Relaxed surfaces of MnFeAl12 (Amm2)

Miller indices refer to the conventional cell with roughly a = 8.7 Å, b = 7.4 Å, c = 6.4 Å. A slab's termination, or an adsorbate's site, needn't be the most stable one. Unless it was free, the lattice is the bulk crystal's, which may come from another functional.

A (111) slab (72 Al, 6 Fe and 6 Mn atoms), relaxed in r2SCAN with the first 28 atoms held:
84
Lattice="9.8239 0 0 4.1754 9.9807 0 0 0 25.7948" pbc="T T F"
Al 2.818 1.607 11.383
Al 7.73 1.607 11.383
Al 5.75 9.032 11.515
Al 10.662 9.032 11.515
Al 4.573 6.41 11.719
Al 9.485 6.41 11.719
Al 2.063 4.858 11.807
Al 6.975 4.858 11.807
Fe 5.324 1.262 12.002
Fe 10.236 1.262 12.002
Al 4.507 3.669 12.139
Al 9.419 3.669 12.139
Al 8.19 9.35 12.691
Al 13.102 9.35 12.691
Al 6.975 7.153 13.086
Al 11.887 7.153 13.086
Al 1.575 2.841 13.626
Al 6.487 2.841 13.626
Mn 5.647 5.254 13.796
Mn 10.559 5.254 13.796
Al 4.015 1.673 13.975
Al 8.927 1.673 13.975
Al 1.489 0.109 14.074
Al 6.401 0.109 14.074
Al 4.507 7.497 14.271
Al 9.419 7.497 14.271
Al 3.246 4.911 14.412
Al 8.158 4.911 14.412
Al 0.691 1.392 7.232
Al 5.603 1.392 7.232
Al 2.046 3.922 7.27
Al 6.958 3.922 7.27
Al 6.339 7.101 7.485
Al 11.251 7.101 7.485
Al 3.709 8.832 7.564
Al 8.621 8.832 7.564
Fe 4.571 3.586 7.843
Fe 9.483 3.586 7.843
Al 3.795 5.965 7.762
Al 8.707 5.965 7.762
Al 3.222 1.677 8.358
Al 8.134 1.677 8.358
Al 6.173 9.484 8.681
Al 11.085 9.484 8.681
Al 5.695 5.186 9.397
Al 10.607 5.186 9.397
Mn 4.918 7.601 9.529
Mn 9.83 7.601 9.529
Al 5.63 2.419 9.832
Al 10.542 2.419 9.832
Al 3.226 3.975 9.754
Al 8.138 3.975 9.754
Al 7.416 7.247 10.092
Al 12.328 7.247 10.092
Al 8.648 9.848 10.051
Al 13.56 9.848 10.051
Al 6.509 6.664 15.742
Al 11.421 6.664 15.742
Al 7.736 9.242 15.695
Al 12.648 9.242 15.695
Al 5.355 4.104 15.962
Al 10.267 4.104 15.962
Al 2.839 2.538 16.054
Al 7.751 2.538 16.054
Fe 5.324 8.9 16.226
Fe 10.236 8.9 16.226
Al 5.274 1.306 16.382
Al 10.186 1.306 16.382
Al 4.073 7.05 17.061
Al 8.985 7.05 17.061
Al 2.883 4.845 17.427
Al 7.795 4.845 17.427
Al 2.321 0.502 17.972
Al 7.233 0.502 17.972
Mn 1.472 2.916 18.08
Mn 6.384 2.916 18.08
Al 6.532 7.727 18.214
Al 11.444 7.727 18.214
Al 3.986 9.413 18.312
Al 8.898 9.413 18.312
Al 3.986 2.566 18.602
Al 8.898 2.566 18.602
Al 5.406 5.214 18.566
Al 10.318 5.214 18.566

A (010) slab (48 Al, 4 Fe and 4 Mn atoms), relaxed in r2SCAN:
56
Lattice="6.4046 0 0 0 8.7195 0 0 0 28.1776" pbc="T T F"
Al 5.254 0 7.255
Al 3.473 2.224 7.276
Al 3.473 6.496 7.276
Al 1.657 4.36 7.377
Al 1.117 1.288 8.083
Al 1.117 7.432 8.083
Al 5.772 3.077 8.327
Al 5.772 5.642 8.327
Mn 3.165 0 8.519
Fe 3.748 4.36 8.581
Al 3.407 2.198 9.834
Al 3.407 6.521 9.834
Al 5.25 0 9.925
Al 1.641 4.36 9.978
Al 2.016 0 10.786
Al 4.857 4.36 10.819
Al 0.249 2.18 10.856
Al 0.249 6.539 10.856
Mn 6.395 0 12.216
Al 4.352 1.306 12.236
Fe 0.499 4.36 12.249
Al 4.352 7.414 12.236
Al 2.51 3.044 12.259
Al 2.51 5.675 12.259
Al 0.224 2.186 13.495
Al 0.224 6.534 13.495
Al 2.113 0 13.559
Al 4.773 4.36 13.566
Al 5.315 0 14.618
Al 1.57 4.36 14.611
Al 3.426 2.186 14.682
Al 3.426 6.534 14.682
Al 1.15 1.306 15.941
Al 5.713 3.044 15.918
Fe 3.701 4.36 15.927
Al 5.713 5.675 15.918
Al 1.15 7.414 15.941
Mn 3.193 0 15.961
Al 3.451 2.18 17.32
Al 3.451 6.539 17.32
Al 5.218 0 17.391
Al 1.654 4.36 17.357
Al 4.843 4.36 18.199
Al 2.047 0 18.252
Al 0.205 2.198 18.343
Al 0.205 6.521 18.343
Fe 0.545 4.36 19.595
Mn 6.367 0 19.657
Al 2.57 3.077 19.85
Al 2.57 5.642 19.85
Al 4.319 1.288 20.094
Al 4.319 7.432 20.094
Al 4.859 4.36 20.8
Al 2.051 0 20.922
Al 0.271 2.224 20.901
Al 0.271 6.496 20.901

A (011) slab (72 Al, 6 Fe and 6 Mn atoms), relaxed in r2SCAN with the first 40 atoms held:
84
Lattice="8.7195 0 0 0 9.8239 0 0 0 29.1164" pbc="T T F"
Al 3.041 0.897 11.415
Al 5.679 0.897 11.415
Al 3.041 5.809 11.415
Al 5.679 5.809 11.415
Al 0 4.514 11.996
Al 0 9.426 11.996
Al 4.36 3.423 12.264
Al 4.36 8.334 12.264
Al 1.314 2.112 12.829
Al 7.406 2.112 12.829
Al 1.314 7.024 12.829
Al 7.406 7.024 12.829
Al 2.191 4.58 13.697
Al 6.528 4.58 13.697
Al 2.191 9.492 13.697
Al 6.528 9.492 13.697
Al 4.36 1.357 14.039
Al 4.36 6.269 14.039
Mn 0 3.44 14.373
Mn 0 8.352 14.373
Fe 4.36 3.763 14.749
Fe 4.36 8.675 14.749
Al 0 0.929 15.079
Al 0 5.841 15.079
Al 2.191 2.601 15.399
Al 6.528 2.601 15.399
Al 2.191 7.513 15.399
Al 6.528 7.513 15.399
Al 3.041 0.161 16.272
Al 5.679 0.161 16.272
Al 3.041 5.073 16.272
Al 5.679 5.073 16.272
Al 0 3.778 16.853
Al 0 8.69 16.853
Al 4.36 2.686 17.12
Al 4.36 7.598 17.12
Al 1.314 1.376 17.685
Al 7.406 1.376 17.685
Al 1.314 6.288 17.685
Al 7.406 6.288 17.685
Al 0 0.506 7.387
Al 0 5.418 7.387
Al 1.409 2.763 7.913
Al 7.31 2.763 7.913
Al 1.409 7.675 7.913
Al 7.31 7.675 7.913
Al 2.338 0.369 8.754
Al 6.382 0.369 8.754
Al 2.338 5.281 8.754
Al 6.382 5.281 8.754
Al 4.36 2.143 9.205
Al 4.36 7.055 9.205
Mn 0 4.119 9.486
Mn 0 9.031 9.486
Fe 4.36 4.512 9.938
Fe 4.36 9.424 9.938
Al 0 1.639 10.138
Al 0 6.551 10.138
Al 2.19 3.343 10.524
Al 6.529 3.343 10.524
Al 2.19 8.255 10.524
Al 6.529 8.255 10.524
Al 2.201 3.841 18.569
Al 6.519 3.841 18.569
Al 2.201 8.753 18.569
Al 6.519 8.753 18.569
Al 4.36 0.625 18.971
Al 4.36 5.537 18.971
Mn 0 2.716 19.233
Mn 0 7.628 19.233
Fe 4.36 3.048 19.604
Fe 4.36 7.96 19.604
Al 0 0.186 19.95
Al 0 5.098 19.95
Al 2.089 1.864 20.313
Al 6.63 1.864 20.313
Al 2.089 6.776 20.313
Al 6.63 6.776 20.313
Al 2.938 4.367 21.159
Al 5.782 4.367 21.159
Al 2.938 9.279 21.159
Al 5.782 9.279 21.159
Al 4.36 1.751 21.696
Al 4.36 6.663 21.696

A (122) slab (120 Al, 10 Fe and 10 Mn atoms), relaxed in r2SCAN with the first 56 atoms held:
140
Lattice="9.8239 0 0 4.1754 18.1027 0 0 0 27.4029" pbc="T T F"
Al 4.507 9.389 11.705
Al 9.419 9.389 11.705
Mn 5.647 7.097 11.769
Mn 10.559 7.097 11.769
Al 4.573 16.134 11.818
Al 9.485 16.134 11.818
Al 4.015 1.117 12.074
Al 8.927 1.117 12.074
Al 1.575 4.711 12.169
Al 6.487 4.711 12.169
Al 6.975 14.645 12.268
Al 11.887 14.645 12.268
Al 3.246 6.907 12.448
Al 8.158 6.907 12.448
Al 2.818 11.386 12.617
Al 7.73 11.386 12.617
Al 4.015 3.658 12.782
Al 8.927 3.658 12.782
Al 4.507 13.567 12.869
Al 9.419 13.567 12.869
Al 6.975 17.177 12.973
Al 11.887 17.177 12.973
Al 1.489 2.16 13.245
Al 6.401 2.16 13.245
Al 6.487 8.932 13.345
Al 11.399 8.932 13.345
Fe 5.324 11.196 13.3
Fe 10.236 11.196 13.3
Al 4.507 17.789 14.044
Al 9.419 17.789 14.044
Mn 5.647 15.497 14.108
Mn 10.559 15.497 14.108
Al 5.31 6.431 14.158
Al 10.222 6.431 14.158
Al 4.015 9.517 14.414
Al 8.927 9.517 14.414
Al 6.487 13.111 14.508
Al 11.399 13.111 14.508
Al 2.8 4.942 14.607
Al 7.712 4.942 14.607
Al 8.158 15.307 14.788
Al 13.07 15.307 14.788
Al 3.555 1.683 14.956
Al 8.467 1.683 14.956
Al 4.015 12.058 15.121
Al 8.927 12.058 15.121
Al 5.244 3.864 15.208
Al 10.156 3.864 15.208
Al 2.8 7.474 15.312
Al 7.712 7.474 15.312
Fe 1.149 1.493 15.639
Fe 6.061 1.493 15.639
Al 6.401 10.56 15.585
Al 11.313 10.56 15.585
Al 6.487 17.332 15.684
Al 11.399 17.332 15.684
Al 8.555 17.339 7.386
Al 13.467 17.339 7.386
Al 6.297 15.845 7.528
Al 11.209 15.845 7.528
Al 6.947 12.648 8.077
Al 11.859 12.648 8.077
Al 3.783 14.727 8.059
Al 8.695 14.727 8.059
Al 2.147 0.481 8.272
Al 7.059 0.481 8.272
Al 5.602 10.196 8.647
Al 10.514 10.196 8.647
Fe 4.563 12.476 8.704
Fe 9.475 12.476 8.704
Al 4.54 1.163 9.319
Al 9.452 1.163 9.319
Mn 4.957 16.817 9.408
Mn 9.869 16.817 9.408
Al 4.462 7.813 9.544
Al 9.374 7.813 9.544
Al 3.221 10.751 9.665
Al 8.133 10.751 9.665
Al 5.715 14.41 9.836
Al 10.626 14.41 9.836
Al 2.188 6.148 9.895
Al 7.1 6.148 9.895
Al 7.434 16.625 10.035
Al 12.346 16.625 10.035
Al 2.783 3 10.307
Al 7.695 3 10.307
Al 4.547 5.098 10.447
Al 9.459 5.098 10.447
Al 2.017 8.718 10.512
Al 6.929 8.718 10.512
Al 3.239 13.312 10.479
Al 8.151 13.312 10.479
Al 5.636 11.833 10.918
Al 10.548 11.833 10.918
Al 1.565 0.548 10.99
Al 6.477 0.548 10.99
Fe 5.316 2.795 11.004
Fe 10.227 2.795 11.004
Al 5.239 8.083 16.414
Al 10.151 8.083 16.414
Mn 1.451 5.78 16.47
Mn 6.363 5.78 16.47
Al 5.342 14.889 16.487
Al 10.254 14.889 16.487
Al 2.302 3.434 16.903
Al 7.214 3.434 16.903
Al 7.746 13.401 16.931
Al 12.658 13.401 16.931
Al 8.968 18.005 16.856
Al 13.88 18.005 16.856
Al 3.968 5.578 17.149
Al 8.88 5.578 17.149
Al 3.561 10.081 17.359
Al 8.473 10.081 17.359
Al 4.694 2.489 17.502
Al 9.606 2.489 17.502
Al 5.262 12.276 17.547
Al 10.174 12.276 17.547
Al 7.787 15.962 17.73
Al 12.699 15.962 17.73
Al 2.34 0.831 17.837
Al 7.252 0.831 17.837
Al 2.326 7.535 18.047
Al 7.238 7.535 18.047
Fe 6.05 9.913 17.964
Fe 10.962 9.913 17.964
Mn 6.392 14.249 18.816
Mn 11.304 14.249 18.816
Al 5.4 16.586 18.753
Al 10.312 16.586 18.753
Al 4.731 8.14 19.102
Al 9.643 8.14 19.102
Al 7.249 11.923 19.279
Al 12.161 11.923 19.279
Al 4.004 14.043 19.398
Al 8.916 14.043 19.398
Al 4.747 10.875 19.853
Al 9.659 10.875 19.853
Al 2.437 9.369 19.986
Al 7.349 9.369 19.986

A (110) slab (48 Al, 4 Fe and 4 Mn atoms), relaxed in r2SCAN:
56
Lattice="6.4046 0 0 0 11.4683 0 0 0 24.8466" pbc="T T F"
Al 4.712 0.834 7.181
Al 2.503 2.553 7.228
Al 5.423 6.357 7.201
Al 1.174 8.398 7.258
Al 0.05 3.906 7.602
Al 3.664 9.774 7.615
Mn 3.314 7.374 8.195
Fe 0.397 1.642 8.312
Al 3.488 4.771 8.357
Al 0.147 10.596 8.357
Al 2.471 0.492 8.82
Al 1.205 6.194 8.773
Al 5.443 8.201 9.219
Al 4.665 2.462 9.274
Al 1.639 3.21 9.868
Al 2.066 8.945 9.87
Al 5.662 5.078 10.076
Al 4.366 10.791 10.124
Al 0.383 0.694 10.579
Al 3.255 6.38 10.576
Fe 3.725 3.966 11.028
Mn 6.373 9.695 11.006
Al 3.277 1.492 11.436
Al 0.411 7.181 11.404
Al 5.792 2.984 11.734
Al 4.285 8.671 11.716
Al 1.617 4.741 12.133
Al 2.072 10.496 12.115
Al 4.82 5.565 12.714
Al 5.274 11.278 12.731
Al 1.082 1.635 13.131
Al 2.59 7.322 13.113
Al 3.613 3.124 13.444
Al 0.075 8.814 13.411
Mn 3.171 0.611 13.841
Fe 0.522 6.34 13.819
Al 0.053 3.926 14.271
Al 3.585 9.613 14.268
Al 1.164 10.983 14.722
Al 2.459 5.228 14.771
Al 5.268 1.36 14.978
Al 4.841 7.095 14.98
Al 2.241 2.104 15.628
Al 1.463 7.844 15.573
Al 5.673 9.813 16.027
Al 4.407 4.111 16.073
Al 0.286 5.535 16.491
Fe 3.599 8.663 16.534
Al 3.349 11.177 16.491
Mn 0.111 2.932 16.652
Al 0.462 0.531 17.232
Al 3.252 6.4 17.246
Al 4.375 1.909 17.589
Al 2.221 3.948 17.646
Al 5.705 7.753 17.62
Al 1.51 9.471 17.667
